Relaxed structures: Fm-3m NaCl(100) on Pm-3m PbTiO3(100)

5 cells of NaCl(100) on 5 of PbTiO3(100), with [03-1] along [012]; the film is strained by +0.1% and +0.1% in the plane and +0.2% along its normal. The learned potential PET-MAD placed the film on the substrate, for up to three pairs of terminations. DFT then relaxed up to 6 Å on each side of the interface, with the rest of the substrate held and the rest of the film rigid, and the same atoms of each slab alone.

The interface (35 Cl, 35 Na, 75 O, 25 Pb and 25 Ti atoms), relaxed in r2SCAN+rVV10:
195
Lattice="3.9296 7.8592 0 -7.8592 3.9296 0 0 0 50.4" pbc="T T F"
O -2.101 1.958 6.633
Pb -7.421 3.977 6.647
Pb -3.491 3.977 6.647
Pb 0.438 3.977 6.647
O -6.03 5.888 6.633
O -2.101 5.888 6.633
O 1.829 5.888 6.633
Pb -3.491 7.907 6.647
Pb 0.438 7.907 6.647
O -2.101 9.817 6.633
Ti -1.837 1.986 8.507
O -6.017 3.921 8.516
O -2.087 3.921 8.516
O 1.842 3.921 8.516
Ti -5.766 5.916 8.507
Ti -1.837 5.916 8.507
Ti 2.093 5.916 8.507
O -2.087 7.851 8.516
O 1.842 7.851 8.516
Ti -1.837 9.846 8.507
O -0.039 1.934 8.554
O -3.969 5.864 8.554
O -0.039 5.864 8.554
O -3.969 9.793 8.554
O -0.039 9.793 8.554
O -2.051 1.951 10.529
O -5.981 5.88 10.529
O -2.051 5.88 10.529
O 1.879 5.88 10.529
O -2.051 9.81 10.529
Pb -7.649 3.962 10.561
Pb -3.72 3.962 10.561
Pb 0.21 3.962 10.561
Pb -3.72 7.891 10.561
Pb 0.21 7.891 10.561
O -3.93 1.965 12.49
Ti -1.965 1.965 12.49
O 0 1.965 12.49
O -5.894 3.93 12.49
O -1.965 3.93 12.49
O 1.965 3.93 12.49
Ti -5.894 5.894 12.49
O -3.93 5.894 12.49
Ti -1.965 5.894 12.49
O 0 5.894 12.49
Ti 1.965 5.894 12.49
O -1.965 7.859 12.49
O 1.965 7.859 12.49
O -3.93 9.824 12.49
Ti -1.965 9.824 12.49
Pb 0 0 14.455
O -1.965 1.965 14.455
Pb -3.93 3.93 14.455
Pb 0 3.93 14.455
O -5.894 5.894 14.455
O -1.965 5.894 14.455
O 1.965 5.894 14.455
Pb -3.93 7.859 14.455
Pb 0 7.859 14.455
O -1.965 9.824 14.455
O -3.93 1.965 16.419
Ti -1.965 1.965 16.419
O 0 1.965 16.419
O -5.894 3.93 16.419
O -1.965 3.93 16.419
O 1.965 3.93 16.419
Ti -5.894 5.894 16.419
O -3.93 5.894 16.419
Ti -1.965 5.894 16.419
O 0 5.894 16.419
Ti 1.965 5.894 16.419
O -1.965 7.859 16.419
O 1.965 7.859 16.419
O -3.93 9.824 16.419
Ti -1.965 9.824 16.419
Pb 0 0 18.384
O -1.965 1.965 18.384
Pb -3.93 3.93 18.384
Pb 0 3.93 18.384
O -5.894 5.894 18.384
O -1.965 5.894 18.384
O 1.965 5.894 18.384
Pb -3.93 7.859 18.384
Pb 0 7.859 18.384
O -1.965 9.824 18.384
Ti -2.033 2.009 20.322
O -5.814 3.898 20.325
O -1.945 3.89 20.329
O -3.889 5.82 20.325
Ti -2.001 5.945 20.316
O 0.011 5.852 20.308
Ti -5.957 5.973 20.308
Ti 1.882 5.967 20.288
O -5.833 7.817 20.303
O 1.999 7.841 20.316
O -3.879 9.791 20.33
O 0.036 9.795 20.314
Ti -2.031 9.889 20.314
O 0.039 1.926 20.374
O -1.934 7.818 20.386
Pb -3.997 4.014 22.241
O 1.998 5.826 22.202
O -2.019 1.992 22.399
O -5.735 5.795 22.357
O -2.024 5.75 22.393
Pb -3.95 7.94 22.402
O -1.828 9.879 22.362
Pb -0.084 0.148 22.503
Pb -0.113 7.949 22.544
Pb -0.159 3.943 22.571
Ti 1.915 5.924 23.982
O -5.808 7.849 24.138
O 2.013 7.778 24.13
O -3.917 9.793 24.081
O 0.105 1.92 24.213
O 0.071 5.829 24.157
Ti -5.903 5.992 24.181
Ti -2.049 5.963 24.244
O -1.935 7.81 24.205
Ti -2.066 9.954 24.196
Ti -2.102 1.999 24.273
O -1.856 3.819 24.506
O -5.909 3.891 24.467
O -3.862 5.899 24.532
O 0.012 9.698 24.494
Cl -1.631 0.983 26.927
Na -6.714 4.292 26.929
Cl 1.483 3.114 27.035
Na -1.278 3.689 26.961
Cl -0.992 6.349 26.969
Na -3.717 6.683 26.977
Na -0.384 9.114 26.957
Cl -3.119 9.467 26.983
Cl -4.006 3.963 27.25
Na 1.857 5.945 27.231
Na -1.643 0.898 29.818
Na 1.488 3.151 29.83
Cl -1.226 3.617 29.832
Cl -6.8 4.351 29.82
Cl 1.883 5.963 29.843
Na -0.919 6.343 29.826
Cl -3.638 6.768 29.835
Cl -0.444 9.049 29.822
Na -3.173 9.48 29.815
Na -4.014 3.981 29.872
Cl -1.652 0.841 32.616
Cl 1.492 3.198 32.616
Na -1.259 3.591 32.616
Cl -4.01 3.984 32.616
Na -6.76 4.377 32.616
Na 1.885 5.949 32.616
Cl -0.866 6.342 32.616
Na -3.617 6.735 32.616
Na -0.473 9.093 32.616
Cl -3.224 9.486 32.616
Na -1.652 0.841 35.397
Na 1.492 3.198 35.397
Cl -1.259 3.591 35.397
Na -4.01 3.984 35.397
Cl -6.76 4.377 35.397
Cl 1.885 5.949 35.397
Na -0.866 6.342 35.397
Cl -3.617 6.735 35.397
Cl -0.473 9.093 35.397
Na -3.224 9.486 35.397
Cl -1.652 0.841 38.179
Cl 1.492 3.198 38.179
Na -1.259 3.591 38.179
Cl -4.01 3.984 38.179
Na -6.76 4.377 38.179
Na 1.885 5.949 38.179
Cl -0.866 6.342 38.179
Na -3.617 6.735 38.179
Na -0.473 9.093 38.179
Cl -3.224 9.486 38.179
Cl -1.255 3.592 40.947
Cl -6.757 4.378 40.947
Cl 1.888 5.949 40.947
Cl -3.613 6.735 40.947
Cl -0.469 9.093 40.947
Na -1.639 0.847 40.977
Na 1.505 3.205 40.977
Na -3.997 3.991 40.977
Na -0.853 6.349 40.977
Na -3.211 9.492 40.977
Na -1.253 3.593 43.686
Na -6.755 4.379 43.686
Na 1.891 5.951 43.686
Na -3.611 6.737 43.686
Na -0.467 9.094 43.686
Cl -1.647 0.84 43.792
Cl 1.497 3.198 43.792
Cl -4.005 3.984 43.792
Cl -0.861 6.341 43.792
Cl -3.219 9.485 43.792

The strained slab of Fm-3m NaCl(100) alone (35 Cl and 35 Na atoms), relaxed in r2SCAN+rVV10:
70
Lattice="3.9296 7.8592 0 -7.8592 3.9296 0 0 0 30.24" pbc="T T F"
Cl -1.644 0.837 6.727
Cl 1.497 3.196 6.732
Cl -4.005 3.982 6.725
Cl -0.859 6.34 6.733
Cl -3.216 9.485 6.731
Na -1.254 3.587 6.837
Na -6.752 4.375 6.835
Na 1.895 5.947 6.835
Na -3.607 6.733 6.837
Na -0.465 9.091 6.836
Na -1.642 0.833 9.534
Na 1.497 3.195 9.534
Na -4.006 3.983 9.53
Na -0.861 6.342 9.534
Na -3.22 9.483 9.532
Cl -1.259 3.588 9.57
Cl -6.763 4.376 9.57
Cl 1.888 5.945 9.57
Cl -3.615 6.73 9.568
Cl -0.469 9.091 9.569
Cl -1.653 0.839 12.339
Cl 1.491 3.196 12.339
Na -1.26 3.589 12.339
Cl -4.01 3.982 12.339
Na -6.761 4.375 12.339
Na 1.884 5.947 12.339
Cl -0.867 6.34 12.339
Na -3.617 6.733 12.339
Na -0.474 9.091 12.339
Cl -3.225 9.483 12.339
Na -1.653 0.839 15.12
Na 1.491 3.196 15.12
Cl -1.26 3.589 15.12
Na -4.01 3.982 15.12
Cl -6.761 4.375 15.12
Cl 1.884 5.947 15.12
Na -0.867 6.34 15.12
Cl -3.617 6.733 15.12
Cl -0.474 9.091 15.12
Na -3.225 9.483 15.12
Cl -1.653 0.839 17.902
Cl 1.491 3.196 17.902
Na -1.26 3.589 17.902
Cl -4.01 3.982 17.902
Na -6.761 4.375 17.902
Na 1.884 5.947 17.902
Cl -0.867 6.34 17.902
Na -3.617 6.733 17.902
Na -0.474 9.091 17.902
Cl -3.225 9.483 17.902
Na -1.64 0.845 20.7
Na 1.504 3.203 20.7
Cl -1.256 3.589 20.67
Na -3.998 3.988 20.7
Cl -6.758 4.375 20.67
Cl 1.887 5.947 20.67
Na -0.854 6.346 20.7
Cl -3.614 6.733 20.67
Cl -0.47 9.091 20.67
Na -3.212 9.49 20.7
Na -1.254 3.591 23.409
Na -6.756 4.376 23.409
Na 1.89 5.948 23.409
Na -3.612 6.734 23.409
Na -0.468 9.092 23.409
Cl -1.648 0.838 23.515
Cl 1.496 3.196 23.515
Cl -4.005 3.981 23.515
Cl -0.862 6.339 23.515
Cl -3.22 9.483 23.515

The interface (35 Cl, 35 Na, 75 O, 25 Pb and 25 Ti atoms), relaxed in r2SCAN+rVV10:
195
Lattice="3.9296 7.8592 0 -7.8592 3.9296 0 0 0 51.2" pbc="T T F"
O -3.872 2.022 6.831
O 0.057 2.022 6.831
O -5.832 3.98 6.835
O -1.902 3.98 6.835
O -3.872 5.951 6.831
O 0.057 5.951 6.831
O -5.832 7.91 6.835
O -1.902 7.91 6.835
O 2.028 7.91 6.835
O -3.872 9.881 6.831
Ti -2.044 1.895 6.975
Ti -5.974 5.824 6.975
Ti -2.044 5.824 6.975
Ti 1.885 5.824 6.975
Ti -2.044 9.754 6.975
Pb -4.052 3.829 8.667
Pb -0.123 3.828 8.667
Pb -4.052 7.758 8.667
Pb -0.123 7.758 8.667
Pb 3.807 7.758 8.667
O -1.912 2.011 8.8
O -5.841 5.941 8.8
O -1.912 5.941 8.8
O 2.018 5.941 8.8
O -1.912 9.871 8.8
Ti -2.035 1.903 10.82
O -3.887 2.012 10.798
O 0.042 2.012 10.798
O -5.838 3.965 10.8
O -1.908 3.965 10.8
Ti -5.965 5.833 10.82
Ti -2.035 5.833 10.82
Ti 1.895 5.833 10.82
O -3.887 5.941 10.798
O 0.043 5.941 10.798
O -5.838 7.894 10.8
O -1.908 7.894 10.8
O 2.021 7.894 10.8
Ti -2.035 9.762 10.82
O -3.887 9.871 10.798
Pb 0 0 12.74
O -1.965 1.965 12.74
Pb -3.93 3.93 12.74
Pb 0 3.93 12.74
O -5.894 5.894 12.74
O -1.965 5.894 12.74
O 1.965 5.894 12.74
Pb -3.93 7.859 12.74
Pb 0 7.859 12.74
O -1.965 9.824 12.74
O -3.93 1.965 14.705
Ti -1.965 1.965 14.705
O 0 1.965 14.705
O -5.894 3.93 14.705
O -1.965 3.93 14.705
O 1.965 3.93 14.705
Ti -5.894 5.894 14.705
O -3.93 5.894 14.705
Ti -1.965 5.894 14.705
O 0 5.894 14.705
Ti 1.965 5.894 14.705
O -1.965 7.859 14.705
O 1.965 7.859 14.705
O -3.93 9.824 14.705
Ti -1.965 9.824 14.705
Pb 0 0 16.67
O -1.965 1.965 16.67
Pb -3.93 3.93 16.67
Pb 0 3.93 16.67
O -5.894 5.894 16.67
O -1.965 5.894 16.67
O 1.965 5.894 16.67
Pb -3.93 7.859 16.67
Pb 0 7.859 16.67
O -1.965 9.824 16.67
O -3.93 1.965 18.635
Ti -1.965 1.965 18.635
O 0 1.965 18.635
O -5.894 3.93 18.635
O -1.965 3.93 18.635
O 1.965 3.93 18.635
Ti -5.894 5.894 18.635
O -3.93 5.894 18.635
Ti -1.965 5.894 18.635
O 0 5.894 18.635
Ti 1.965 5.894 18.635
O -1.965 7.859 18.635
O 1.965 7.859 18.635
O -3.93 9.824 18.635
Ti -1.965 9.824 18.635
Pb 0.083 4.075 20.546
O -2.001 1.925 20.585
Pb -3.764 4.036 20.572
Pb -7.753 4.089 20.555
O -5.958 5.824 20.637
O -2.01 5.795 20.585
O 1.945 5.807 20.587
Pb -3.842 8.033 20.551
Pb 0.098 8.053 20.557
O -2.04 9.786 20.585
O 0 5.747 22.541
O -2.005 7.814 22.525
O -0.062 9.729 22.522
O -2.076 3.891 22.578
O 1.916 3.865 22.622
O -3.947 5.787 22.645
Ti -5.813 5.974 22.622
Ti -1.892 6.002 22.596
Ti 1.999 6.04 22.583
O 1.897 7.848 22.553
O -3.966 9.677 22.582
Ti -1.915 9.901 22.616
O -0.037 1.906 22.726
Ti -1.923 2.05 22.69
O -6.052 3.896 22.657
Pb 0.194 4.225 24.395
Pb -3.951 8.248 24.433
O -2.209 1.915 24.508
Pb -7.541 4.233 24.488
Pb -3.629 4.298 24.511
O -1.896 5.768 24.465
O 1.936 5.781 24.456
Pb 0.024 8.191 24.476
O -2.016 9.651 24.484
O -5.899 5.795 24.6
Na -5.805 6.044 27.121
Cl -0.676 2.498 27.59
Cl -6.192 3.311 27.599
Cl -3.085 5.645 27.612
Cl -5.412 8.77 27.61
Na -3.412 2.875 27.712
Na -0.349 5.257 27.728
Na 2.826 7.582 27.692
Cl 0.083 8.005 27.667
Na -2.649 8.433 27.717
Na -0.664 2.492 30.391
Cl -3.435 2.889 30.436
Na -6.196 3.331 30.394
Cl -0.329 5.263 30.439
Na -3.103 5.656 30.405
Cl -5.812 6.042 30.41
Cl 2.825 7.594 30.429
Cl -2.658 8.415 30.437
Na -5.426 8.754 30.401
Na 0.085 8.007 30.462
Cl -0.703 2.505 33.208
Na -3.454 2.898 33.208
Cl -6.205 3.291 33.208
Na -0.31 5.255 33.208
Cl -3.061 5.648 33.208
Na -5.812 6.041 33.208
Na 2.833 7.613 33.208
Cl 0.083 8.006 33.208
Na -2.668 8.399 33.208
Cl -5.419 8.792 33.208
Na -0.703 2.505 35.989
Cl -3.454 2.898 35.989
Na -6.205 3.291 35.989
Cl -0.31 5.255 35.989
Na -3.061 5.648 35.989
Cl -5.812 6.041 35.989
Cl 2.833 7.613 35.989
Na 0.083 8.006 35.989
Cl -2.668 8.399 35.989
Na -5.419 8.792 35.989
Cl -0.703 2.505 38.771
Na -3.454 2.898 38.771
Cl -6.205 3.291 38.771
Na -0.31 5.255 38.771
Cl -3.061 5.648 38.771
Na -5.812 6.041 38.771
Na 2.833 7.613 38.771
Cl 0.083 8.006 38.771
Na -2.668 8.399 38.771
Cl -5.419 8.792 38.771
Cl -3.451 2.898 41.539
Cl -0.307 5.255 41.539
Cl -5.808 6.041 41.539
Cl 2.837 7.613 41.539
Cl -2.665 8.399 41.539
Na -0.691 2.511 41.569
Na -6.192 3.297 41.569
Na -3.048 5.655 41.569
Na 0.095 8.012 41.569
Na -5.406 8.798 41.569
Na -3.448 2.899 44.278
Na -0.305 5.257 44.278
Na -5.806 6.043 44.278
Na 2.839 7.614 44.278
Na -2.662 8.4 44.278
Cl -0.698 2.504 44.384
Cl -6.2 3.29 44.384
Cl -3.056 5.648 44.384
Cl 0.088 8.005 44.384
Cl -5.414 8.791 44.384
